Relaxed structures from a DFT study of N on Se's site in free-standing monolayer 2H-MoSe2

They can include metastable forms and reference structures, such as a clean host or a free molecule. Learned potentials proposed many of the starting structures, and made any amorphous part.

A slab (Mo81NSe161, charge -1), relaxed in r2SCAN+rVV10:
243
Lattice="29.733 0 0 -14.8665 25.7495 0 0 0 19" pbc="T T F"
Se 0 1.907 7.638
Se 3.301 1.916 7.915
Se 26.433 1.916 7.915
Se -1.658 4.761 7.915
Se 1.658 4.761 7.915
Se -13.223 24.794 7.915
Se 13.224 24.794 7.915
Se 6.608 1.907 7.98
Se 9.912 1.906 8.02
Se 13.216 1.906 8.038
Se 16.518 1.906 8.038
Se 19.821 1.906 8.02
Se 23.125 1.907 7.98
Se 4.965 4.774 7.965
Se 8.264 4.768 8.01
Se 11.565 4.767 8.035
Se 14.867 4.767 8.043
Se 18.168 4.767 8.035
Se 21.469 4.768 8.01
Se 24.768 4.774 7.964
Se -3.304 7.63 7.979
Se 0 7.637 7.957
Se 3.304 7.63 7.979
Se 6.61 7.634 8.01
Se 9.912 7.63 8.034
Se 13.215 7.63 8.046
Se 16.518 7.629 8.046
Se 19.821 7.63 8.033
Se 23.124 7.634 8.01
Se -4.955 10.492 8.019
Se -1.652 10.497 8.005
Se 1.653 10.497 8.005
Se 4.955 10.492 8.02
Se 8.26 10.493 8.035
Se 11.563 10.491 8.046
Se 18.17 10.491 8.046
Se 21.474 10.493 8.034
Se -6.606 13.353 8.037
Se -3.303 13.356 8.031
Se 0 13.358 8.027
Se 3.304 13.356 8.031
Se 6.607 13.353 8.038
Se 9.91 13.352 8.044
Se 13.214 13.351 8.047
Se 16.518 13.351 8.046
Se 19.823 13.352 8.043
Se -8.257 16.213 8.038
Se -4.954 16.214 8.039
Se -1.651 16.215 8.04
Se 1.651 16.215 8.04
Se 4.954 16.214 8.04
Se 8.258 16.213 8.038
Se 11.561 16.211 8.036
Se 14.866 16.211 8.035
Se 18.172 16.211 8.035
Se -9.909 19.073 8.02
Se -6.604 19.072 8.031
Se -3.301 19.073 8.04
Se 0 19.074 8.043
Se 3.301 19.073 8.04
Se 6.604 19.072 8.031
Se 9.91 19.073 8.02
Se 13.212 19.07 8.011
Se 16.521 19.07 8.011
Se -11.562 21.934 7.981
Se -8.254 21.931 8.007
Se -4.95 21.932 8.029
Se -1.65 21.933 8.041
Se 1.65 21.933 8.04
Se 4.95 21.932 8.028
Se 8.254 21.931 8.006
Se 11.563 21.934 7.98
Se 14.867 21.924 7.965
Se -9.904 24.792 7.959
Se -6.602 24.793 8.006
Se -3.3 24.794 8.032
Se 0 24.794 8.04
Se 3.301 24.794 8.031
Se 6.602 24.793 8.006
Se 9.905 24.792 7.958
Se 14.867 10.491 8.05
Mo 0 0.157 9.499
Mo -1.516 2.783 9.499
Mo 1.516 2.783 9.499
Mo 3.285 0.011 9.577
Mo 6.591 0.002 9.639
Mo 23.142 0.002 9.638
Mo 26.448 0.011 9.577
Mo 4.934 2.867 9.609
Mo 24.8 2.867 9.609
Mo 0 5.701 9.576
Mo 3.298 5.7 9.609
Mo 26.435 5.7 9.608
Mo -1.645 8.568 9.638
Mo 1.646 8.568 9.638
Mo -9.921 22.902 9.639
Mo 9.921 22.902 9.638
Mo 13.231 22.905 9.609
Mo 16.502 22.905 9.609
Mo 9.904 0 9.676
Mo 13.213 -0.001 9.694
Mo 16.521 -0.002 9.694
Mo 19.83 -0.001 9.676
Mo 8.243 2.857 9.661
Mo 11.556 2.858 9.688
Mo 14.867 2.859 9.697
Mo 18.177 2.858 9.688
Mo 21.49 2.856 9.661
Mo 6.597 5.717 9.652
Mo 9.904 5.718 9.683
Mo 13.212 5.719 9.699
Mo 16.521 5.719 9.699
Mo 19.829 5.717 9.683
Mo 23.136 5.716 9.652
Mo -4.943 8.571 9.66
Mo 4.943 8.572 9.661
Mo 8.252 8.58 9.683
Mo 11.559 8.581 9.699
Mo 14.867 8.582 9.705
Mo 18.174 8.581 9.699
Mo 21.481 8.579 9.683
Mo -6.601 11.44 9.688
Mo -3.299 11.438 9.675
Mo 0 11.438 9.669
Mo 3.3 11.438 9.675
Mo 6.602 11.44 9.688
Mo 9.907 11.444 9.699
Mo 13.214 11.445 9.705
Mo 16.52 11.445 9.705
Mo 19.826 11.444 9.699
Mo -8.257 14.306 9.697
Mo -4.953 14.304 9.693
Mo -1.651 14.303 9.69
Mo 1.651 14.303 9.69
Mo 4.953 14.304 9.694
Mo 8.257 14.307 9.697
Mo 11.562 14.309 9.7
Mo 14.867 14.31 9.7
Mo 18.172 14.309 9.699
Mo -9.912 17.173 9.688
Mo -6.607 17.169 9.694
Mo -3.303 17.167 9.697
Mo 0 17.166 9.699
Mo 3.303 17.167 9.698
Mo 6.607 17.169 9.694
Mo 9.912 17.173 9.689
Mo 13.214 17.175 9.684
Mo 16.519 17.175 9.684
Mo -11.567 20.044 9.661
Mo -8.262 20.034 9.676
Mo -4.957 20.03 9.691
Mo -1.652 20.028 9.699
Mo 1.652 20.028 9.699
Mo 4.957 20.03 9.69
Mo 8.263 20.034 9.676
Mo 11.567 20.044 9.661
Mo 14.867 20.039 9.653
Mo -6.613 22.892 9.67
Mo -3.306 22.889 9.691
Mo 0 22.888 9.698
Mo 3.306 22.889 9.69
Mo 6.613 22.892 9.669
N 0 1.907 10.465
Se 3.192 1.92 11.219
Se 26.541 1.92 11.219
Se -1.607 4.665 11.219
Se 1.607 4.666 11.219
Se -13.281 24.887 11.219
Se 13.281 24.887 11.219
Se 6.556 1.908 11.294
Se 9.886 1.907 11.331
Se 13.207 1.906 11.35
Se 16.526 1.906 11.349
Se 19.848 1.906 11.331
Se 23.178 1.908 11.294
Se 4.921 4.749 11.283
Se 24.813 4.748 11.283
Se 8.234 4.759 11.322
Se 11.55 4.763 11.347
Se 18.183 4.763 11.347
Se 21.5 4.758 11.322
Se -3.278 7.584 11.293
Se 0 7.573 11.274
Se 3.278 7.584 11.293
Se 6.586 7.613 11.322
Se 9.897 7.621 11.345
Se 19.837 7.621 11.345
Se 23.147 7.612 11.322
Se -4.942 10.469 11.33
Se -1.645 10.46 11.316
Se 1.645 10.46 11.316
Se 4.942 10.469 11.331
Se 8.248 10.482 11.347
Se 21.485 10.482 11.346
Se -6.602 13.345 11.349
Se -3.299 13.338 11.343
Se 0 13.335 11.34
Se 3.299 13.338 11.343
Se 6.602 13.345 11.35
Se -8.262 16.22 11.349
Se 8.262 16.22 11.35
Se 11.565 16.227 11.348
Se 14.867 16.229 11.346
Se 18.168 16.226 11.347
Se -9.923 19.096 11.331
Se -6.617 19.084 11.344
Se 6.617 19.084 11.343
Se 9.923 19.096 11.332
Se 13.219 19.101 11.323
Se 16.514 19.101 11.323
Se -4.97 21.943 11.341
Se 4.97 21.943 11.34
Se -11.589 21.98 11.294
Se -8.283 21.956 11.317
Se 8.283 21.956 11.317
Se 11.59 21.98 11.294
Se 14.867 21.975 11.284
Se -9.96 24.825 11.275
Se -6.637 24.806 11.317
Se -3.317 24.799 11.344
Se 3.318 24.799 11.343
Se 6.638 24.806 11.317
Se 9.96 24.824 11.275
Se 14.867 4.765 11.355
Se 13.21 7.625 11.358
Se 16.524 7.625 11.357
Se 11.557 10.488 11.358
Se 14.867 10.49 11.362
Se 18.177 10.488 11.357
Se 9.908 13.354 11.356
Se 13.214 13.358 11.358
Se 16.52 13.358 11.358
Se 19.826 13.353 11.355
Se -4.957 16.212 11.352
Se -1.652 16.207 11.352
Se 1.652 16.207 11.353
Se 4.957 16.212 11.352
Se -3.309 19.076 11.353
Se 0 19.074 11.356
Se 3.309 19.076 11.353
Se -1.657 21.938 11.353
Se 1.657 21.938 11.353
Se 0 24.797 11.352
